Relaxed surfaces of TiMnO4 (P42/m)

Miller indices refer to the conventional cell with roughly a = 9.9 Å, c = 2.9 Å. A slab's termination, or an adsorbate's site, needn't be the most stable one. Unless it was free, the lattice is the bulk crystal's, which may come from another functional.

A (110) slab (8 Mn, 32 O and 8 Ti atoms), relaxed in r2SCAN+U:
48
Lattice="2.9264 0 0 0 14.0774 0 0 0 28.2578" pbc="T T F"
O 0 13.343 7.32
O 1.463 6.09 7.586
Ti 1.463 13.803 8.317
Mn 0 6.75 8.469
O 0 0.931 9.114
O 1.463 7.843 9.129
O 0 10.065 9.619
O 1.463 3.232 9.7
O 1.463 12.54 9.683
O 0 5.575 9.843
Mn 1.463 9.139 10.427
Ti 0 2.218 10.463
Mn 1.463 4.794 10.792
Ti 0 11.696 10.766
O 0 8.368 11.36
O 1.463 1.409 11.521
O 0 3.934 11.621
O 1.463 10.765 11.552
O 1.463 6.193 12.04
O 0 13.1 12.089
Mn 0 7.148 12.78
Ti 1.463 0.076 12.91
O 1.463 8.017 13.645
O 0 0.911 13.849
O 0 6.128 14.408
O 1.463 13.099 14.613
Ti 1.463 6.963 15.348
Mn 0 13.968 15.478
O 1.463 0.846 16.218
O 0 8.016 16.169
O 0 3.105 16.637
O 1.463 5.63 16.737
O 1.463 10.351 16.706
O 0 12.748 16.898
Mn 1.463 2.244 17.466
Ti 0 9.42 17.492
Ti 0 4.821 17.795
Mn 1.463 11.977 17.831
O 0 1.464 18.415
O 1.463 3.807 18.558
O 1.463 8.576 18.575
O 0 11.051 18.639
O 0 6.107 19.144
O 1.463 13.273 19.129
Mn 0 0.288 19.789
Ti 1.463 7.313 19.941
O 1.463 0.948 20.672
O 0 7.773 20.937

A (201) slab (20 Mn, 80 O and 20 Ti atoms), relaxed in r2SCAN+U:
120
Lattice="9.9542 0 0 0 11.5474 0 0 0 28.3733" pbc="T T F"
O 2.304 5.946 7.35
O 2.002 10.898 7.609
O 3.314 8.475 7.785
O 1.871 2.707 8.116
Ti 1.759 4.523 8.334
Mn 3.542 10.195 8.421
Ti 1.623 0.854 8.52
O 5.337 10.09 8.471
Mn 3.189 6.961 8.628
O 6.956 0.626 8.652
O 9.736 0.937 8.727
O 3.593 0.493 9.038
O 8.145 3.335 8.991
O 6.575 5.755 9.132
O 0.358 5.143 9.441
Ti 8.232 4.995 9.545
Ti 8.255 1.496 9.585
O 2.945 5.1 9.609
Mn 6.428 10.814 9.684
O 4.52 7.438 9.912
O 2.045 7.487 9.933
Mn 6.409 7.299 10.064
O 8.306 7.086 10.162
O 3.267 9.901 10.206
O 1.643 0.569 10.494
O 6.54 9.116 10.619
Mn 3.467 0.169 10.832
O 5.351 0.019 10.926
Ti 1.705 5.71 10.943
O 7.8 11.525 10.885
O 6.931 2.278 11.208
O 9.546 2.277 11.23
Mn 3.323 8.245 11.156
O 8.196 4.805 11.418
O 3.444 1.921 11.528
Ti 1.416 2.134 11.521
O 6.425 7.01 11.848
O 1.655 4.048 11.871
Ti 8.487 6.697 11.946
O 0.399 6.605 12.08
O 2.954 6.596 12.077
Mn 6.628 0.675 12.153
Ti 8.175 3.039 12.309
O 2.11 8.944 12.437
O 4.544 8.901 12.445
Mn 6.426 8.843 12.473
O 8.321 8.496 12.65
O 3.358 11.347 12.729
O 6.54 10.598 13.117
O 1.583 1.832 13.281
O 7.837 1.441 13.409
O 5.391 1.492 13.408
Mn 3.536 1.56 13.396
Ti 1.725 7.311 13.494
O 6.968 3.769 13.739
Mn 3.347 9.737 13.673
O 9.564 3.763 13.771
Ti 1.534 3.804 13.87
O 3.474 3.358 14.011
O 8.244 6.273 13.958
O 1.71 5.593 14.415
O 6.48 8.508 14.362
Ti 8.42 8.062 14.504
O 0.39 8.103 14.602
O 2.986 8.097 14.634
Mn 6.607 2.129 14.701
Ti 8.229 4.555 14.88
Mn 6.418 10.306 14.977
O 2.118 10.426 14.965
O 4.563 10.374 14.966
O 8.371 10.034 15.092
O 3.414 1.269 15.256
O 6.596 0.519 15.644
O 1.633 3.371 15.723
O 7.844 2.922 15.936
Mn 3.528 3.024 15.9
O 5.41 2.965 15.928
Ti 1.78 8.827 16.064
Mn 3.326 11.191 16.22
O 7 5.27 16.296
O 9.555 5.262 16.294
Ti 1.467 5.169 16.427
O 3.529 4.857 16.525
O 8.299 7.818 16.503
O 6.511 9.945 16.845
Ti 8.538 9.732 16.852
O 1.758 7.061 16.955
O 0.408 9.59 17.143
Mn 6.631 3.622 17.218
O 3.023 9.588 17.165
O 4.603 0.3 17.447
Ti 8.25 6.156 17.431
Mn 6.487 0.15 17.541
O 2.154 0.342 17.489
O 3.414 2.75 17.754
O 8.311 11.298 17.88
O 6.687 1.965 18.167
O 1.649 4.78 18.212
Mn 3.545 4.567 18.31
O 7.909 4.38 18.44
O 5.434 4.428 18.461
Mn 3.526 1.052 18.69
O 7.01 6.766 18.765
Ti 1.722 6.872 18.828
Ti 1.699 10.37 18.789
O 9.596 6.724 18.933
O 3.379 6.111 19.241
O 6.361 11.373 19.335
O 1.809 8.531 19.382
O 0.218 10.929 19.646
Mn 6.765 4.906 19.745
O 2.998 11.24 19.721
O 4.617 1.776 19.903
Ti 8.331 11.013 19.853
Mn 6.412 1.671 19.952
Ti 8.196 7.343 20.039
O 8.084 9.159 20.258
O 6.64 3.391 20.588
O 7.952 0.968 20.764
O 7.651 5.92 21.023

A (100) slab (8 Mn, 32 O and 8 Ti atoms), relaxed in r2SCAN+U:
48
Lattice="2.9264 0 0 0 9.9542 0 0 0 33.8978" pbc="T T F"
O 0 8.098 7.287
Ti 1.463 8.129 8.38
O 1.463 0.233 8.61
O 1.463 2.71 8.751
Ti 0 1.428 8.951
O 1.463 6.271 9.062
O 0 8.161 9.86
Mn 0 6.404 10.282
O 0 4.4 10.428
Mn 1.463 3.27 10.623
O 0 1.932 10.707
O 1.463 6.482 11.505
O 1.463 3.432 12.459
Mn 1.463 6.634 13.352
O 0 7.864 13.379
O 0 5.435 13.524
Mn 0 3.574 13.67
O 0 1.703 14.049
O 1.463 3.559 14.885
O 1.463 7.042 15.243
O 1.463 9.617 15.233
Ti 1.463 1.591 15.316
Ti 0 8.288 15.318
O 0 1.702 16.621
O 0 8.252 17.277
Ti 0 1.666 18.58
Ti 1.463 8.363 18.582
O 1.463 0.338 18.665
O 1.463 2.912 18.654
O 1.463 6.395 19.013
O 0 8.251 19.849
Mn 0 6.381 20.228
O 0 4.519 20.374
O 0 2.09 20.519
Mn 1.463 3.32 20.546
O 1.463 6.522 21.439
O 1.463 3.472 22.393
O 0 8.022 23.19
Mn 1.463 6.684 23.275
O 0 5.554 23.47
Mn 0 3.55 23.616
O 0 1.794 24.038
O 1.463 3.684 24.836
Ti 0 8.526 24.947
O 1.463 7.244 25.147
O 1.463 9.721 25.288
Ti 1.463 1.825 25.517
O 0 1.856 26.61

A (121) slab (20 Mn, 80 O and 20 Ti atoms), relaxed in r2SCAN+U:
120
Lattice="10.3755 0 0 1.6508 11.4288 0 0 0 26.6043" pbc="T T F"
O 3.837 5.425 7.419
O 9.56 2.005 7.483
O 1.498 3.733 7.522
O 5.429 7.712 7.486
O 9.73 10.881 7.46
O 7.722 9.106 7.664
O 4.258 10.166 7.881
Ti 10.044 3.664 8.046
O 8.418 4.644 8.015
Mn 5.982 9.326 8.063
Ti 9.341 0.386 8.353
Ti 3.062 4.065 8.358
Mn 5.197 6.192 8.39
Mn 9.168 9.576 8.613
O 6.32 11.185 8.642
O 10.472 5.672 8.694
Ti 2.691 0.196 8.868
Mn 8.676 6.118 9.005
O 0.824 0.622 9.222
O 3.277 2.173 9.237
O 6.852 6.49 9.323
O 4.93 4.491 9.359
O 9.181 7.898 9.513
O 10.83 10.072 9.489
O 10.355 3.343 9.88
O 2.451 4.9 9.936
O 4.5 6.938 9.893
O 6.13 9.072 9.858
O 8.708 1.067 9.961
O 8.489 10.477 10.028
Ti 10.987 5.177 10.412
Mn 6.666 10.809 10.416
O 4.848 11.357 10.649
Ti 10.475 1.584 10.785
O 9.068 5.779 10.752
Mn 6.125 7.428 10.801
Ti 4.216 5.18 10.878
O 5.415 1.132 10.993
Mn 10.087 10.881 10.982
Ti 3.59 1.848 11.107
O 11.289 6.981 11.051
Mn 9.489 7.57 11.35
O 1.721 2.058 11.693
O 10.026 0 11.849
O 4.085 3.552 11.835
O 5.772 5.844 11.799
O 7.68 7.875 11.765
O 10.016 9.27 11.94
O 9.629 2.4 12.349
O 0.876 4.738 12.326
O 5.336 8.264 12.306
O 6.98 10.442 12.259
O 7.665 0.415 12.434
O 3.289 6.264 12.387
Mn 5.85 0.743 12.827
Ti 1.483 6.614 12.844
O 4.035 1.32 13.044
Ti 0.852 3.058 13.214
O 9.927 7.167 13.152
Mn 6.913 8.822 13.212
Mn 9.241 0.834 13.392
Ti 4.926 6.598 13.39
O 6.226 2.489 13.452
O 1.743 8.336 13.56
Ti 4.295 3.042 13.76
Mn 10.303 8.913 13.777
O 2.489 3.392 14.217
O 8.489 9.241 14.17
O 0.441 1.392 14.298
O 4.902 4.918 14.278
O 6.524 7.256 14.256
O 10.824 10.643 14.346
O 6.137 0.386 14.665
O 8.474 1.781 14.84
O 10.381 3.812 14.805
O 1.693 6.105 14.769
O 6.127 9.657 14.755
O 4.057 7.598 14.911
Mn 6.665 2.086 15.255
Ti 2.188 7.808 15.497
O 4.864 2.675 15.553
O 10.739 8.524 15.611
Mn 7.717 10.204 15.622
Ti 1.561 4.476 15.726
Mn 10.029 2.228 15.804
Ti 5.678 8.072 15.82
O 7.085 3.877 15.852
O 2.581 9.728 15.955
Ti 5.166 4.479 16.193
Mn 11.138 10.276 16.188
O 7.446 8.589 16.643
O 9.315 10.608 16.576
O 10.023 0.584 16.746
O 1.278 2.718 16.711
O 3.326 4.756 16.669
O 5.798 6.313 16.724
O 6.972 1.758 17.092
O 6.974 11.013 17.115
O 0.848 5.165 17.245
O 9.301 3.166 17.281
O 2.501 7.483 17.367
O 4.954 9.034 17.382
Mn 7.478 3.538 17.599
Ti 3.087 9.461 17.736
O 5.681 3.984 17.911
Mn 6.985 0.08 17.991
O 11.484 9.9 17.962
Mn 0.581 3.464 18.215
Ti 2.716 5.592 18.246
Ti 6.813 9.27 18.251
Mn 10.171 0.33 18.541
O 7.736 5.012 18.59
Ti 6.11 5.992 18.558
O 3.171 10.919 18.723
O 8.431 0.55 18.94
O 0.349 1.944 19.118
O 4.28 5.923 19.082
O 6.594 7.651 19.121
O 8.074 10.204 19.144
O 1.941 4.231 19.185

A (131) slab (20 Mn, 80 O and 20 Ti atoms), relaxed in r2SCAN+U:
120
Lattice="10.3755 0 0 2.4762 13.0396 0 0 0 26.2734" pbc="T T F"
O 10.005 10.968 7.379
O 7.795 9.431 7.865
O 4.336 10.501 7.876
O 5.487 8.057 7.956
Mn 6.001 9.753 8.224
O 3.836 5.88 8.303
O 6.399 11.661 8.425
Ti 11.277 11.737 8.385
O 2.507 0.989 8.592
Ti 4.464 12.176 8.6
O 1.466 4.269 8.727
O 2.559 12.663 8.68
Mn 9.174 9.999 8.755
O 9.568 2.491 8.992
O 8.382 5.165 9.101
Mn 5.186 6.778 9.159
Ti 10.049 4.272 9.301
O 8.018 0.008 9.408
Ti 3.047 4.74 9.479
O 10.429 6.328 9.553
O 10.954 10.542 9.684
Mn 8.63 6.782 9.823
O 8.559 11.231 9.926
Ti 9.644 1.029 10.01
O 9.125 8.615 9.999
O 6.185 9.844 10.033
O 6.822 7.216 10.061
Mn 6.725 11.659 10.246
Ti 2.801 1.248 10.322
O 4.65 0.449 10.429
O 4.894 5.314 10.411
O 4.907 12.215 10.388
O 4.48 7.813 10.477
O 3.303 3.081 10.656
O 0.925 1.502 10.934
O 2.434 5.853 10.879
Mn 10.134 11.807 10.893
O 10.37 4.259 11.133
Ti 10.998 6.209 11.334
Mn 6.096 8.439 11.296
O 8.845 1.922 11.535
O 9.044 6.78 11.597
O 11.7 12.503 11.568
O 11.246 8.05 11.709
Ti 4.184 6.25 11.804
Mn 9.441 8.65 11.874
O 6.882 0.039 11.977
O 9.962 10.442 12.127
O 7.016 11.675 12.123
O 7.637 9.04 12.193
Mn 5.038 0.447 12.283
Ti 10.499 2.653 12.312
O 3.271 1.093 12.389
O 5.459 2.29 12.552
Ti 3.545 2.916 12.644
O 5.709 7.109 12.581
O 5.283 9.573 12.616
Mn 8.464 0.593 12.856
O 4.076 4.828 12.999
O 1.728 3.298 13.141
O 3.224 7.584 13.132
O 11.252 6.053 13.275
Mn 6.864 10.288 13.417
Ti 11.783 7.966 13.63
O 10.044 1.309 13.658
O 9.619 3.772 13.693
O 9.869 8.591 13.721
O 12.057 9.789 13.885
Ti 4.829 8.228 13.961
Mn 10.29 10.435 13.99
O 5.366 0.44 14.146
O 7.69 1.841 14.081
O 10.789 12.246 14.15
O 8.445 10.842 14.297
Mn 5.887 2.232 14.399
Ti 11.144 4.631 14.469
O 4.082 2.832 14.564
O 6.283 4.101 14.676
O 6.483 8.96 14.738
O 6.104 11.418 14.705
Ti 4.33 4.672 14.939
Mn 9.232 2.442 14.977
O 4.958 6.622 15.141
O 4.028 9.379 15.339
O 2.519 5.028 15.394
Mn 7.67 12.114 15.381
O 1.649 7.801 15.618
O 10.848 3.068 15.797
O 10.678 10.432 15.844
O 10.433 5.567 15.863
O 2.521 11.706 15.886
Ti 2.151 9.633 15.951
Mn 11.079 12.262 16.028
O 9.143 1.037 16.24
O 8.506 3.665 16.213
O 6.203 2.266 16.274
Ti 5.684 9.853 16.263
O 9.245 12.69 16.348
Mn 6.698 4.1 16.451
O 4.374 0.34 16.59
O 4.899 4.554 16.72
Ti 1.906 6.141 16.794
O 7.31 10.874 16.865
Ti 5.279 6.609 16.972
Mn 10.142 4.103 17.115
O 6.946 5.716 17.172
O 5.76 8.39 17.281
Mn 6.154 0.882 17.518
O 3.487 6.612 17.546
O 4.869 11.258 17.593
O 2.445 9.892 17.681
Ti 2.964 11.745 17.674
O 11.405 12.26 17.848
Ti 6.527 12.184 17.889
Mn 9.327 1.128 18.05
O 1.117 5.002 17.97
O 9.841 2.824 18.317
O 0.616 0.381 18.398
O 7.533 1.45 18.408
O 7.8 12.953 18.895

A (320) slab (16 Mn, 64 O and 16 Ti atoms), relaxed in r2SCAN+U:
96
Lattice="2.9264 0 0 0 35.8904 0 0 0 29.3689" pbc="T T F"
O 1.463 34.112 7.433
Mn 0 34.587 8.434
O 0 5.477 8.542
O 1.463 30.743 9.154
O 1.463 35.516 9.313
Ti 1.463 5.727 9.612
O 0 33.048 9.598
Ti 0 29.75 10.018
O 1.463 12.037 10.108
O 0 1.751 10.164
O 1.463 28.584 10.345
Mn 1.463 32.211 10.415
O 0 26.102 10.48
O 0 6.742 10.633
O 1.463 4.193 10.678
Mn 1.463 0.698 10.799
Mn 0 12.552 11.098
O 0 31.172 11.206
O 0 19.43 11.343
Ti 1.463 26.736 11.381
Ti 0 3.16 11.575
O 0 35.667 11.588
O 1.463 8.901 11.65
O 1.463 33.395 11.824
O 1.463 13.511 11.899
O 1.463 2.102 12.185
Ti 0 7.787 12.19
O 0 11.171 12.264
Ti 1.463 19.619 12.425
O 0 27.649 12.514
O 0 15.63 12.821
Mn 0 34.204 12.754
O 1.463 25.653 13.008
O 0 4.294 13.143
O 1.463 6.752 13.077
Mn 1.463 10.237 13.065
Mn 1.463 14.578 13.444
O 1.463 18.055 13.42
O 0 20.603 13.494
O 0 9.206 13.679
O 1.463 34.875 13.753
Mn 0 26.474 13.932
Ti 1.463 5.184 14.131
O 0 32.869 14.121
O 0 13.602 14.162
Ti 0 17.015 14.32
O 1.463 11.338 14.54
O 1.463 22.752 14.51
O 1.463 27.313 14.829
O 1.463 15.899 14.859
Ti 0 21.637 15.049
O 0 5.782 15.248
O 0 25.049 15.207
Ti 1.463 33.467 15.238
Mn 0 12.177 15.437
O 1.463 3.776 15.616
O 0 29.445 15.69
O 0 18.048 15.875
O 1.463 20.597 15.949
Mn 1.463 24.073 15.925
O 0 34.357 16.226
Mn 1.463 28.414 16.304
O 1.463 31.9 16.292
O 1.463 12.998 16.361
O 0 23.021 16.548
Mn 0 4.448 16.615
O 0 11.002 16.854
Ti 1.463 19.032 16.944
O 0 27.48 17.104
O 1.463 0.659 17.184
Ti 0 30.864 17.178
O 1.463 5.256 17.544
O 1.463 25.14 17.47
O 1.463 29.75 17.719
O 0 2.984 17.781
Ti 0 35.492 17.794
Ti 1.463 11.915 17.988
O 0 19.221 18.026
O 0 7.479 18.163
Mn 0 26.099 18.271
Mn 1.463 2.063 18.57
O 0 31.909 18.735
O 1.463 34.458 18.691
O 0 12.55 18.889
Mn 1.463 6.44 18.954
O 1.463 10.068 19.024
O 0 1.01 19.205
O 1.463 26.615 19.261
Ti 0 8.902 19.351
O 0 5.603 19.771
Ti 1.463 32.925 19.757
O 1.463 3.135 20.056
O 1.463 7.909 20.215
O 0 33.174 20.827
Mn 0 4.064 20.935
O 1.463 4.539 21.936

A (301) slab (20 Mn, 80 O and 20 Ti atoms), relaxed in r2SCAN+U:
120
Lattice="9.9542 0 0 0 13.2726 0 0 0 26.2653" pbc="T T F"
O 2.029 13.047 7.038
O 3.477 10.828 7.508
O 2.343 8.304 7.631
Ti 1.589 1.417 7.708
O 9.725 1.563 7.668
O 7.022 1.437 7.763
O 1.838 3.355 7.764
Mn 3.627 12.638 7.827
O 5.455 12.561 7.882
O 3.648 1.274 8.052
Ti 8.372 2.179 8.715
Mn 3.247 9.58 8.685
Mn 6.449 0.227 8.969
Ti 1.739 7.254 8.958
O 6.574 8.535 9.4
Ti 1.627 3.608 9.492
O 1.668 1.576 9.595
O 9.619 3.624 9.62
O 8.244 6.191 9.591
O 3.377 12.741 9.633
O 7.076 3.442 9.735
O 0.349 8.155 9.752
O 2.088 10.427 9.8
Mn 3.519 1.36 9.879
O 1.739 5.537 9.857
Ti 8.247 7.98 9.932
O 4.537 10.308 9.877
O 5.413 1.249 10.022
O 2.961 8.064 9.998
O 7.917 1.054 10.096
O 3.54 3.227 10.075
Mn 6.407 10.227 10.056
O 8.292 10.059 10.165
O 6.516 12.086 10.255
Ti 8.291 4.604 10.554
Mn 3.349 11.372 10.905
Mn 6.681 2.158 11.112
Ti 1.68 8.967 11.202
O 1.673 3.599 11.67
O 3.389 1.436 11.79
O 8.231 8.055 11.78
Ti 1.561 5.405 11.902
O 6.997 5.485 11.925
O 9.591 5.486 11.931
O 6.425 10.281 11.864
O 5.439 3.22 12.035
Mn 3.525 3.296 11.964
Ti 8.469 10.092 12.041
O 2.098 12.323 11.989
O 7.889 3.174 12.095
O 0.387 10.034 12.097
O 2.954 9.972 12.136
Mn 6.405 12.211 12.137
O 4.535 12.263 12.064
O 3.521 5.191 12.226
O 1.645 7.449 12.254
O 6.544 0.785 12.405
O 8.293 11.94 12.388
Ti 8.248 6.424 12.907
Mn 3.31 0.072 13.076
Mn 6.644 4.076 13.189
Ti 1.706 10.997 13.358
O 3.41 3.364 13.86
O 1.661 5.481 13.877
O 8.31 9.972 14.011
O 6.433 12.23 14.04
Mn 3.549 5.21 14.129
O 7 7.449 14.13
O 4.515 0.928 14.23
O 2.065 0.975 14.17
O 5.419 5.159 14.201
Ti 1.485 7.33 14.225
O 9.567 7.388 14.168
Mn 6.429 0.853 14.301
O 7.857 5.098 14.277
O 0.363 11.936 14.335
O 2.957 11.936 14.34
O 3.529 7.141 14.401
Ti 8.394 12.016 14.363
O 6.565 2.713 14.475
O 1.723 9.367 14.485
O 8.281 0.55 14.595
Ti 8.274 8.455 15.063
Mn 3.273 1.991 15.153
Mn 6.605 6.05 15.36
Ti 1.663 12.817 15.711
O 3.438 5.336 16.01
O 1.662 7.362 16.101
O 6.414 0.922 16.19
O 4.541 2.9 16.243
O 2.037 3.094 16.17
Mn 3.548 7.194 16.21
Ti 1.708 9.441 16.333
O 6.993 9.358 16.267
Mn 6.435 2.788 16.386
O 5.417 7.114 16.388
O 8.215 11.884 16.409
O 2.878 0.707 16.53
O 7.866 6.995 16.465
O 9.605 9.267 16.513
O 0.336 0.524 16.645
O 6.577 4.68 16.632
O 8.286 2.573 16.671
O 1.71 11.23 16.675
Ti 8.327 0.541 16.774
O 3.38 8.886 16.866
Mn 3.505 3.922 17.296
Ti 8.216 10.167 17.307
Ti 1.583 1.97 17.551
Mn 6.707 7.841 17.58
O 6.306 2.875 18.214
Mn 6.327 4.784 18.439
O 4.499 4.861 18.383
O 8.117 0.794 18.502
O 2.932 2.712 18.502
O 0.23 2.586 18.598
Ti 8.366 2.732 18.557
O 7.611 9.117 18.635
O 6.477 6.594 18.758
O 7.926 4.375 19.228
